Relaxed structures from a DFT study of Si on Rh's site at the intrinsic stacking fault on (111) in Rh (Fm-3m)

They can include metastable forms and reference structures, such as a clean host or a free molecule. Learned potentials proposed many of the starting structures, and made any amorphous part.

A guest at one site (Rh131Si), relaxed in r2SCAN:
132
Lattice="8.0634 -4.6554 0 0 9.3109 0 0 0 24.1441" pbc="T T T"
Rh 4.032 -2.327 -0.001
Rh 6.719 -2.328 -0.002
Rh 0 0 -0.001
Rh 2.688 0 -0.001
Rh 5.375 -0.001 -0.001
Rh 1.344 2.328 -0.001
Rh 4.032 2.328 -0.002
Rh 6.719 2.328 -0.001
Rh 0.001 4.655 -0.001
Rh 2.687 4.655 -0.001
Rh 5.376 4.655 -0.001
Rh 1.344 6.983 -0.002
Rh 5.376 -3.103 2.193
Rh 1.344 -0.775 2.195
Rh 4.035 -0.778 2.198
Rh 6.719 -0.776 2.193
Rh 0 1.552 2.195
Rh 2.687 1.552 2.195
Rh 5.376 1.552 2.193
Rh 1.344 3.883 2.198
Rh 4.032 3.879 2.193
Rh 6.716 3.878 2.198
Rh 0.001 6.207 2.193
Rh 2.687 6.207 2.193
Rh 6.72 -3.88 4.388
Rh 2.688 -1.551 4.388
Rh 5.379 -1.554 4.393
Rh 1.344 0.776 4.397
Rh 4.031 0.775 4.388
Rh 6.72 0.776 4.388
Rh 0.001 3.103 4.388
Rh 2.687 3.103 4.388
Rh 5.372 3.102 4.393
Rh 1.344 5.435 4.393
Rh 4.032 5.431 4.388
Rh 0 7.76 4.388
Rh 6.715 -2.325 6.58
Rh 0.001 0.001 6.593
Rh 2.687 0.001 6.593
Rh 5.375 0.002 6.588
Rh 8.062 -0.002 6.588
Rh 1.344 2.326 6.593
Rh 4.036 2.33 6.58
Rh 6.722 2.328 6.588
Rh 2.689 4.653 6.588
Rh 5.377 4.658 6.588
Rh 1.344 6.978 6.58
Rh 4.029 6.983 6.588
Rh 5.379 -3.101 8.783
Rh 1.344 -0.756 8.805
Rh 4.036 -0.778 8.773
Rh 6.719 -0.78 8.783
Rh 0.017 1.542 8.805
Rh 2.671 1.542 8.805
Rh 5.372 1.554 8.783
Rh 1.344 3.885 8.773
Rh 4.032 3.875 8.783
Rh 6.715 3.877 8.773
Rh 0.004 6.209 8.783
Rh 2.684 6.209 8.783
Rh 6.75 -3.891 10.965
Rh 5.378 -1.553 10.969
Rh 2.682 -1.519 10.965
Si 1.344 0.776 10.986
Rh 4.001 0.764 10.965
Rh 6.72 0.776 10.969
Rh 0.025 3.083 10.965
Rh 2.662 3.083 10.965
Rh 5.374 3.102 10.969
Rh 1.344 5.434 10.969
Rh 4.032 5.431 10.969
Rh 0.006 7.792 10.965
Rh 1.344 -0.763 13.136
Rh 0.011 1.545 13.136
Rh 2.676 1.545 13.136
Rh 5.382 -3.103 13.171
Rh 4.043 -0.782 13.181
Rh 6.722 -0.782 13.171
Rh 5.369 1.552 13.171
Rh 1.344 3.892 13.181
Rh 4.029 3.874 13.171
Rh 6.708 3.873 13.181
Rh 0.004 6.213 13.171
Rh 2.684 6.213 13.171
Rh 1.344 0.776 15.349
Rh 6.723 -3.881 15.36
Rh 5.378 -1.553 15.365
Rh 2.687 -1.549 15.36
Rh 4.029 0.775 15.36
Rh 6.72 0.776 15.36
Rh 0.003 3.101 15.36
Rh 2.685 3.101 15.36
Rh 5.373 3.102 15.365
Rh 1.344 5.434 15.365
Rh 4.032 5.431 15.36
Rh 0.001 7.762 15.36
Rh 4.031 -2.327 17.553
Rh 6.72 -2.328 17.554
Rh 0.002 0.001 17.552
Rh 2.686 0.001 17.552
Rh 5.375 0 17.553
Rh 1.344 2.326 17.552
Rh 4.032 2.328 17.554
Rh 6.72 2.328 17.553
Rh 0 4.655 17.553
Rh 2.687 4.655 17.553
Rh 5.376 4.655 17.553
Rh 1.344 6.983 17.554
Rh 5.375 -3.103 19.751
Rh 1.344 -0.775 19.753
Rh 4.032 -0.776 19.751
Rh 6.719 -0.775 19.751
Rh 0 1.552 19.753
Rh 2.687 1.552 19.753
Rh 5.377 1.552 19.751
Rh 1.344 3.879 19.751
Rh 4.033 3.88 19.751
Rh 6.72 3.88 19.751
Rh 0 6.206 19.751
Rh 2.688 6.206 19.751
Rh 6.719 -3.879 21.947
Rh 2.688 -1.552 21.947
Rh 5.375 -1.551 21.948
Rh 1.344 0.776 21.948
Rh 4.032 0.776 21.947
Rh 6.72 0.776 21.947
Rh 0 3.104 21.947
Rh 2.688 3.104 21.947
Rh 5.377 3.104 21.948
Rh 1.344 5.43 21.948
Rh 4.032 5.431 21.947
Rh 0 7.759 21.947

A guest at one site (Rh131Si), relaxed in r2SCAN:
132
Lattice="8.0634 -4.6554 0 0 9.3109 0 0 0 24.1441" pbc="T T T"
Rh 4.031 -2.328 -0.001
Rh 6.72 -2.327 -0.001
Rh 2.688 0.001 0.001
Rh 5.378 -0.001 0.002
Rh 1.345 2.327 0.001
Rh 4.031 2.327 0.001
Rh 6.719 2.328 -0.001
Rh 0 4.655 -0.001
Rh 2.688 4.658 0.002
Rh 5.376 4.655 -0.001
Rh 8.061 4.654 0.002
Rh 1.344 6.983 -0.001
Rh 5.376 -3.104 2.194
Rh 1.343 -0.776 2.192
Rh 4.033 -0.776 2.192
Rh 6.723 -0.778 2.2
Rh -0.001 1.551 2.192
Rh 2.688 1.552 2.199
Rh 5.376 1.551 2.192
Rh 1.344 3.88 2.192
Rh 4.031 3.88 2.192
Rh 6.716 3.877 2.2
Rh 0 6.207 2.194
Rh 2.688 6.211 2.2
Rh 6.723 -3.876 4.391
Rh 5.371 -1.551 4.391
Rh 8.061 -1.551 4.383
Rh 1.347 0.777 4.39
Rh 4.029 0.777 4.39
Rh 6.716 0.779 4.391
Rh 2.688 3.1 4.39
Rh 5.378 3.105 4.383
Rh 1.342 5.427 4.391
Rh 4.033 5.427 4.391
Rh 0.005 7.76 4.391
Rh 2.688 7.756 4.383
Rh 6.719 -2.324 6.59
Rh 2.688 0.015 6.605
Rh 5.379 -0.002 6.584
Rh 8.06 -0.002 6.59
Rh 1.357 2.32 6.605
Rh 4.018 2.32 6.605
Rh 6.72 2.331 6.59
Rh 2.688 4.66 6.584
Rh 5.379 4.654 6.59
Rh 8.06 4.653 6.584
Rh 1.347 6.981 6.59
Rh 4.029 6.981 6.59
Rh 5.376 -3.104 8.779
Rh 6.721 -0.777 8.779
Rh 1.361 -0.747 8.775
Rh 4.014 -0.747 8.775
Rh 0.034 1.552 8.775
Si 2.688 1.552 8.784
Rh 5.341 1.552 8.775
Rh 1.36 3.85 8.775
Rh 4.015 3.85 8.775
Rh 6.718 3.879 8.779
Rh 0 6.207 8.779
Rh 2.688 6.209 8.779
Rh 1.361 0.786 10.934
Rh 4.014 0.786 10.934
Rh 2.688 3.083 10.934
Rh 6.724 -3.882 10.962
Rh 5.376 -1.547 10.962
Rh 8.057 -1.548 10.968
Rh 6.715 0.773 10.962
Rh 5.382 3.107 10.968
Rh 1.348 5.429 10.962
Rh 4.027 5.429 10.962
Rh 0 7.764 10.962
Rh 2.688 7.751 10.968
Rh 5.376 -3.104 13.172
Rh 1.344 -0.775 13.171
Rh 4.031 -0.775 13.171
Rh 6.718 -0.775 13.176
Rh 0.001 1.552 13.171
Rh 2.688 1.552 13.162
Rh 5.374 1.552 13.171
Rh 1.345 3.878 13.171
Rh 4.031 3.878 13.171
Rh 6.721 3.88 13.176
Rh 0 6.207 13.172
Rh 2.688 6.206 13.176
Rh 6.72 -3.878 15.361
Rh 2.688 -1.552 15.367
Rh 5.374 -1.552 15.361
Rh 1.344 0.776 15.36
Rh 4.032 0.776 15.36
Rh 6.719 0.777 15.361
Rh 0 3.104 15.367
Rh 2.688 3.103 15.36
Rh 5.376 3.104 15.367
Rh 1.343 5.43 15.361
Rh 4.033 5.43 15.361
Rh 0.001 7.759 15.361
Rh 4.031 -2.327 17.555
Rh 6.721 -2.328 17.555
Rh 0.001 0 17.554
Rh 2.688 0.001 17.555
Rh 5.375 0 17.554
Rh 1.345 2.327 17.555
Rh 4.031 2.327 17.555
Rh 6.719 2.328 17.555
Rh 0.001 4.655 17.555
Rh 2.688 4.655 17.554
Rh 5.375 4.655 17.555
Rh 1.344 6.984 17.555
Rh 5.376 -3.104 19.753
Rh 1.344 -0.777 19.753
Rh 4.032 -0.777 19.753
Rh 6.719 -0.776 19.754
Rh -0.001 1.552 19.753
Rh 2.688 1.552 19.754
Rh 5.376 1.552 19.753
Rh 1.343 3.88 19.753
Rh 4.032 3.88 19.753
Rh 6.72 3.88 19.754
Rh 0 6.207 19.753
Rh 2.688 6.206 19.754
Rh 6.72 -3.88 21.95
Rh 2.688 -1.551 21.949
Rh 5.375 -1.551 21.95
Rh 1.344 0.776 21.948
Rh 4.031 0.776 21.948
Rh 6.719 0.776 21.95
Rh 0 3.103 21.949
Rh 2.688 3.103 21.948
Rh 5.375 3.103 21.949
Rh 1.344 5.431 21.95
Rh 4.031 5.431 21.95
Rh 0 7.76 21.95

A guest at one site (Rh131Si), relaxed in r2SCAN:
132
Lattice="8.0634 -4.6554 0 0 9.3109 0 0 0 24.1441" pbc="T T T"
Rh 4.035 -2.33 0.005
Rh 6.72 -2.327 -0.002
Rh 0 0 0.005
Rh 2.688 -0.001 -0.002
Rh 5.376 0 0
Rh 1.344 2.328 -0.002
Rh 4.028 2.326 0.005
Rh 6.719 2.328 -0.002
Rh 0 4.659 0.005
Rh 2.688 4.655 0
Rh 5.375 4.655 -0.002
Rh 1.345 6.983 -0.002
Rh 5.374 -3.103 2.19
Rh 1.341 -0.775 2.195
Rh 4.029 -0.772 2.196
Rh 6.718 -0.781 2.196
Rh 0 1.549 2.195
Rh 2.69 1.553 2.19
Rh 5.381 1.552 2.196
Rh 1.346 3.875 2.196
Rh 4.035 3.884 2.196
Rh 6.722 3.881 2.195
Rh 0 6.205 2.19
Rh 2.683 6.208 2.196
Rh 6.735 -3.888 4.407
Rh 2.691 -1.554 4.387
Rh 5.372 -1.554 4.392
Rh 1.329 0.767 4.407
Rh 4.031 0.781 4.392
Rh 6.724 0.774 4.392
Rh 0 3.108 4.387
Rh 2.692 3.101 4.392
Rh 5.372 3.102 4.387
Rh 1.34 5.429 4.392
Rh 4.032 5.436 4.392
Rh 0 7.777 4.407
Rh 6.735 -2.356 6.583
Rh 4.031 -2.327 6.584
Si 0 0 6.581
Rh 2.656 0 6.583
Rh 5.376 0 6.584
Rh 1.328 2.3 6.583
Rh 4.032 2.328 6.584
Rh 6.736 2.355 6.583
Rh 0 4.655 6.584
Rh 2.688 4.655 6.584
Rh 5.408 4.656 6.583
Rh 1.328 7.011 6.583
Rh 5.371 -3.101 8.774
Rh 1.325 -0.765 8.752
Rh 4.03 -0.78 8.77
Rh 6.724 -0.775 8.77
Rh 0 1.53 8.752
Rh 2.692 1.554 8.774
Rh 5.373 1.555 8.77
Rh 1.34 3.88 8.77
Rh 4.033 3.875 8.77
Rh 6.738 3.89 8.752
Rh 0 6.202 8.774
Rh 2.691 6.211 8.77
Rh 6.721 -3.88 10.963
Rh 2.687 -1.551 10.969
Rh 5.378 -1.552 10.961
Rh 1.343 0.775 10.963
Rh 4.03 0.774 10.961
Rh 6.719 0.778 10.961
Rh 0 3.102 10.969
Rh 2.685 3.103 10.961
Rh 5.377 3.104 10.969
Rh 1.345 5.434 10.961
Rh 4.033 5.43 10.961
Rh 0 7.761 10.963
Rh 5.373 -3.102 13.176
Rh 1.345 -0.776 13.173
Rh 4.03 -0.776 13.173
Rh 6.721 -0.777 13.173
Rh 0 1.553 13.173
Rh 2.69 1.553 13.176
Rh 5.376 1.554 13.173
Rh 1.343 3.878 13.173
Rh 4.034 3.879 13.173
Rh 6.719 3.879 13.173
Rh 0 6.204 13.176
Rh 2.687 6.209 13.173
Rh 6.72 -3.88 15.364
Rh 2.689 -1.552 15.365
Rh 5.376 -1.551 15.364
Rh 1.344 0.776 15.364
Rh 4.032 0.775 15.364
Rh 6.719 0.776 15.364
Rh 0 3.105 15.365
Rh 2.687 3.104 15.364
Rh 5.375 3.103 15.365
Rh 1.344 5.432 15.364
Rh 4.032 5.431 15.364
Rh 0 7.759 15.364
Rh 4.032 -2.328 17.558
Rh 6.72 -2.328 17.557
Rh 0 0 17.556
Rh 2.687 0 17.557
Rh 5.376 0 17.557
Rh 1.344 2.327 17.557
Rh 4.032 2.328 17.558
Rh 6.72 2.328 17.557
Rh 0 4.656 17.558
Rh 2.688 4.655 17.557
Rh 5.376 4.656 17.557
Rh 1.343 6.984 17.557
Rh 5.375 -3.104 19.755
Rh 1.344 -0.776 19.754
Rh 4.032 -0.776 19.756
Rh 6.72 -0.776 19.756
Rh 0 1.552 19.754
Rh 2.688 1.552 19.755
Rh 5.375 1.552 19.756
Rh 1.344 3.88 19.756
Rh 4.032 3.879 19.756
Rh 6.719 3.879 19.754
Rh 0 6.207 19.755
Rh 2.688 6.207 19.756
Rh 6.721 -3.88 21.95
Rh 5.375 -1.552 21.95
Rh 1.343 0.775 21.95
Rh 4.032 0.776 21.95
Rh 6.72 0.776 21.95
Rh 2.688 3.103 21.95
Rh 1.343 5.431 21.95
Rh 4.032 5.432 21.95
Rh 0 7.76 21.95
Rh 2.689 -1.553 21.952
Rh 0 3.105 21.952
Rh 5.374 3.103 21.952

A guest at one site (Rh131Si), relaxed in r2SCAN:
132
Lattice="8.0634 -4.6554 0 0 9.3109 0 0 0 24.1441" pbc="T T T"
Rh 6.72 -2.323 0.003
Rh 2.688 0.018 0.02
Rh 5.379 -0.002 -0.001
Rh 8.06 -0.003 0.003
Rh 1.359 2.319 0.02
Rh 4.016 2.319 0.02
Rh 6.719 2.332 0.003
Rh 2.688 4.659 -0.001
Rh 5.379 4.653 0.003
Rh 8.06 4.653 -0.001
Rh 1.348 6.982 0.003
Rh 4.028 6.982 0.003
Rh 5.376 -3.104 2.192
Rh 6.72 -0.776 2.192
Rh 1.36 -0.747 2.193
Rh 4.015 -0.747 2.193
Rh 0.033 1.552 2.193
Si 2.688 1.552 2.192
Rh 5.343 1.552 2.193
Rh 1.361 3.851 2.193
Rh 4.015 3.851 2.193
Rh 6.719 3.879 2.192
Rh 0 6.207 2.192
Rh 2.688 6.207 2.192
Rh 5.38 -1.549 4.381
Rh 8.06 -1.55 4.386
Rh 1.359 0.785 4.366
Rh 4.016 0.785 4.366
Rh 6.719 0.771 4.381
Rh 2.688 3.086 4.366
Rh 5.379 3.106 4.386
Rh 8.059 3.106 4.381
Rh 1.348 5.434 4.381
Rh 4.027 5.434 4.381
Rh 6.72 5.427 4.381
Rh 2.688 7.755 4.386
Rh 4.034 -2.322 6.58
Rh 6.723 -2.332 6.58
Rh 2.688 0.003 6.58
Rh 5.378 -0.001 6.588
Rh 1.346 2.326 6.58
Rh 4.029 2.326 6.58
Rh 6.716 2.323 6.58
Rh 0.006 4.654 6.58
Rh 2.688 4.658 6.588
Rh 5.37 4.654 6.58
Rh 8.061 4.654 6.588
Rh 1.342 6.989 6.58
Rh 5.376 -3.104 8.774
Rh 1.344 -0.777 8.776
Rh 4.031 -0.777 8.776
Rh 6.717 -0.775 8.769
Rh -0.001 1.553 8.776
Rh 2.688 1.552 8.768
Rh 5.376 1.553 8.776
Rh 1.343 3.88 8.776
Rh 4.033 3.88 8.776
Rh 6.722 3.881 8.769
Rh 0 6.207 8.774
Rh 2.688 6.205 8.769
Rh 6.72 -3.879 10.965
Rh 5.375 -1.551 10.965
Rh 8.062 -1.551 10.961
Rh 1.345 0.776 10.962
Rh 4.031 0.776 10.962
Rh 6.719 0.776 10.965
Rh 2.688 3.103 10.962
Rh 5.377 3.104 10.961
Rh 1.344 5.431 10.965
Rh 4.031 5.431 10.965
Rh 0 7.76 10.965
Rh 2.688 7.758 10.961
Rh 5.376 -3.104 13.174
Rh 1.344 -0.776 13.175
Rh 4.032 -0.776 13.175
Rh 6.719 -0.776 13.177
Rh 0 1.552 13.175
Rh 2.688 1.552 13.172
Rh 5.375 1.552 13.175
Rh 1.344 3.879 13.175
Rh 4.032 3.879 13.175
Rh 6.72 3.88 13.177
Rh 0 6.207 13.174
Rh 2.688 6.207 13.177
Rh 6.719 -3.88 15.367
Rh 2.688 -1.552 15.366
Rh 5.376 -1.552 15.367
Rh 1.344 0.776 15.364
Rh 4.032 0.776 15.364
Rh 6.72 0.776 15.367
Rh 0 3.104 15.366
Rh 2.688 3.103 15.364
Rh 5.376 3.104 15.366
Rh 1.344 5.432 15.367
Rh 4.032 5.432 15.367
Rh 0 7.759 15.367
Rh 4.031 -2.327 17.558
Rh 6.72 -2.327 17.558
Rh 2.688 0.001 17.558
Rh 5.377 -0.001 17.561
Rh 1.345 2.327 17.558
Rh 4.031 2.327 17.558
Rh 6.719 2.328 17.558
Rh 0 4.655 17.558
Rh 2.688 4.656 17.561
Rh 5.376 4.655 17.558
Rh 8.063 4.655 17.561
Rh 1.344 6.983 17.558
Rh 5.376 -3.104 19.755
Rh 1.343 -0.776 19.754
Rh 4.032 -0.776 19.754
Rh 6.722 -0.777 19.761
Rh -0.001 1.551 19.754
Rh 2.688 1.552 19.76
Rh 5.376 1.551 19.754
Rh 1.344 3.88 19.754
Rh 4.032 3.88 19.754
Rh 6.717 3.878 19.761
Rh 0 6.207 19.755
Rh 2.688 6.21 19.761
Rh 8.061 -1.55 21.945
Rh 5.378 3.105 21.945
Rh 2.688 7.756 21.945
Rh 6.723 -3.876 21.953
Rh 5.37 -1.551 21.953
Rh 1.347 0.778 21.952
Rh 4.029 0.778 21.952
Rh 6.716 0.78 21.953
Rh 2.688 3.1 21.952
Rh 1.342 5.426 21.953
Rh 4.033 5.426 21.953
Rh 0.005 7.76 21.953

A guest at one site (Rh131Si), relaxed in r2SCAN:
132
Lattice="8.0634 -4.6554 0 0 9.3109 0 0 0 24.1441" pbc="T T T"
Rh 6.736 -2.356 -0.002
Rh 4.032 -2.328 -0.002
Si 0 0 -0.002
Rh 2.656 0 -0.002
Rh 5.376 0 -0.002
Rh 1.328 2.3 -0.002
Rh 4.032 2.328 -0.002
Rh 6.736 2.356 -0.002
Rh 0 4.655 -0.002
Rh 2.688 4.655 -0.002
Rh 5.408 4.655 -0.002
Rh 1.328 7.011 -0.002
Rh 5.372 -3.102 2.191
Rh 1.328 -0.767 2.171
Rh 4.031 -0.781 2.187
Rh 6.724 -0.774 2.187
Rh 0 1.533 2.171
Rh 2.691 1.554 2.191
Rh 5.372 1.555 2.187
Rh 1.339 3.881 2.187
Rh 4.033 3.875 2.187
Rh 6.736 3.889 2.171
Rh 0 6.203 2.191
Rh 2.691 6.21 2.187
Rh 6.722 -3.881 4.383
Rh 2.692 -1.554 4.39
Rh 5.381 -1.553 4.383
Rh 1.341 0.774 4.383
Rh 4.028 0.772 4.383
Rh 6.718 0.781 4.383
Rh 0 3.108 4.39
Rh 2.682 3.103 4.383
Rh 5.372 3.101 4.39
Rh 1.346 5.437 4.383
Rh 4.035 5.427 4.383
Rh 0 7.762 4.383
Rh 4.028 -2.326 6.577
Rh 6.719 -2.328 6.584
Rh 0 0 6.577
Rh 2.688 0.001 6.584
Rh 5.376 0 6.583
Rh 1.344 2.327 6.584
Rh 4.035 2.33 6.577
Rh 6.72 2.327 6.584
Rh 0 4.651 6.577
Rh 2.688 4.655 6.583
Rh 5.376 4.656 6.584
Rh 1.343 6.983 6.584
Rh 5.373 -3.102 8.771
Rh 1.343 -0.775 8.774
Rh 4.032 -0.776 8.775
Rh 6.72 -0.776 8.775
Rh 0 1.551 8.774
Rh 2.691 1.554 8.771
Rh 5.376 1.552 8.775
Rh 1.344 3.879 8.775
Rh 4.032 3.879 8.775
Rh 6.72 3.88 8.774
Rh 0 6.204 8.771
Rh 2.688 6.207 8.775
Rh 6.72 -3.88 10.965
Rh 2.687 -1.551 10.965
Rh 5.375 -1.553 10.964
Rh 1.343 0.776 10.965
Rh 4.031 0.776 10.964
Rh 6.72 0.776 10.964
Rh 0 3.103 10.965
Rh 2.688 3.103 10.964
Rh 5.376 3.104 10.965
Rh 1.343 5.432 10.964
Rh 4.032 5.432 10.964
Rh 0 7.76 10.965
Rh 5.376 -3.104 13.176
Rh 1.343 -0.776 13.176
Rh 4.031 -0.776 13.176
Rh 6.72 -0.776 13.176
Rh 0 1.551 13.176
Rh 2.687 1.551 13.176
Rh 5.375 1.553 13.176
Rh 1.343 3.879 13.176
Rh 4.032 3.879 13.176
Rh 6.72 3.88 13.176
Rh 0 6.208 13.176
Rh 2.688 6.208 13.176
Rh 6.72 -3.88 15.367
Rh 2.691 -1.554 15.37
Rh 5.376 -1.552 15.366
Rh 1.343 0.775 15.367
Rh 4.032 0.776 15.366
Rh 6.72 0.776 15.366
Rh 0 3.107 15.37
Rh 2.688 3.103 15.366
Rh 5.373 3.102 15.37
Rh 1.344 5.431 15.366
Rh 4.032 5.431 15.366
Rh 0 7.76 15.367
Rh 4.035 -2.33 17.564
Rh 6.72 -2.327 17.557
Rh 0 0 17.564
Rh 2.688 -0.001 17.557
Rh 5.376 0 17.558
Rh 1.343 2.328 17.557
Rh 4.028 2.326 17.564
Rh 6.719 2.328 17.557
Rh 0 4.659 17.564
Rh 2.688 4.655 17.558
Rh 5.376 4.655 17.557
Rh 1.344 6.983 17.557
Rh 5.372 -3.101 19.751
Rh 1.341 -0.774 19.758
Rh 4.028 -0.772 19.758
Rh 6.718 -0.781 19.758
Rh 0 1.549 19.758
Rh 2.692 1.554 19.751
Rh 5.381 1.553 19.758
Rh 1.346 3.874 19.758
Rh 4.035 3.884 19.758
Rh 6.722 3.881 19.758
Rh 0 6.203 19.751
Rh 2.682 6.208 19.758
Rh 2.691 -1.554 21.95
Rh 0 3.108 21.95
Rh 5.372 3.102 21.95
Rh 6.736 -3.889 21.97
Rh 5.372 -1.555 21.954
Rh 1.328 0.767 21.97
Rh 4.031 0.781 21.954
Rh 6.724 0.774 21.954
Rh 2.691 3.1 21.954
Rh 1.339 5.43 21.954
Rh 4.033 5.436 21.954
Rh 0 7.778 21.97
